Relaxed surfaces of NdNi4In (F-43m)

Miller indices refer to the conventional cell with roughly a = 7.1 Å. A slab's termination, or an adsorbate's site, needn't be the most stable one. Unless it was free, the lattice is the bulk crystal's, which may come from another functional.

A (110) slab with O added as an adsorbate (In3Nd3Ni12O), relaxed in RPBE with the first 11 atoms held:
19
Lattice="5.1143 0 0 0 7.2327 0 0 0 23.1622" pbc="T T F"
In 2.557 2.403 6.825
Ni 0 2.788 6.767
Nd 0 0.031 7.702
Ni 1.273 4.479 8.022
Ni 3.841 4.479 8.022
Ni 0 2.573 9.108
Ni 2.557 6.258 9.101
Ni 1.234 0.696 10.331
Ni 3.881 0.696 10.331
Nd 2.557 3.283 10.331
In 0 5.371 10.331
Ni 5.111 2.513 11.577
Ni 2.54 6.259 11.577
Ni 1.28 4.405 12.642
Ni 3.826 4.404 12.614
Nd 4.988 7.066 13.149
In 2.491 2.066 13.347
Ni 0.025 2.734 13.915
O 4.124 1.325 14.633
